Rb2ZnGeS4 (I-42m)

This crystal was built from Rb2ZnGeSe4 (I-42m; itself a constructed crystal) by replacing Se by S.

How was it computed?
Our DFT code relaxed the cell in HSE06, with our DFT code's soft PAW datasets, plane waves to 420 eV, Gaussian smearing of 0.02 eV. A copy was also relaxed with r2SCAN (our DFT code) and the machine-learned potential PET-OMAD-S.

Computing times, on virtual CPUs of a shared AMD EPYC server
Method | k-points | One run
HSE06 (our DFT code) | 5×5×5 | 86 s on 2 CPUs
r2SCAN (our DFT code) | 5×5×5 | 35 s on 1 CPU
rSCAN (VASP) | 5×5×5 | not given
TM (VASP) | 5×5×5 | not given
DD-RSH-CAM (VASP) | 3×3×3 | not given
PET-OMAD-S | n/a | under 1 s on 1 CPU
One run is the wall time to compute the 8-atom cell from scratch, at fixed geometry with those k-points, plus any analysis of its bands, orbitals and charges, which differs between methods. One run of DD-RSH-CAM (VASP) leaves out the run for its permittivity.

The formation energy's elemental references include the S8 molecule.

Where are the atoms?
The crystal is tetragonal (I-42m). Its primitive cell in JSON:
{"lattice_angstrom": [[4.0197, 3.199, -4.0197], [-4.0197, 3.199, 4.0197], [4.0197, -3.199, 4.0197]], "species": ["Zn", "Ge", "S", "S", "S", "S", "Rb", "Rb"], "fractional": [[0.0, 0.0, 0.0], [0.5, 0.5, 0.0], [0.8786, 0.8786, 0.296], [0.4174, 0.1214, 0.0], [0.5826, 0.5826, 0.704], [0.1214, 0.4174, 0.0], [0.0, 0.5, 0.5], [0.5, 0.0, 0.5]]}

What does the calculation predict?
Property | HSE06 | r2SCAN | PET-OMAD-S
Band gap (eV) | 3.82 | 3.00 | n/a
Formation energy (eV/atom) | −0.968 | −1.052 | −0.890
Volume per atom (Å³) | 25.84 | 25.30 | 24.34
Bulk modulus (GPa) | n/a | n/a | 27

In HSE06 the gap is indirect. The hybrid DD-RSH-CAM in the program VASP disagrees on the band gap, giving 4.91 eV.

What is known of its stability?
At 0 K, HSE06 finds no imaginary vibration at the zone centre.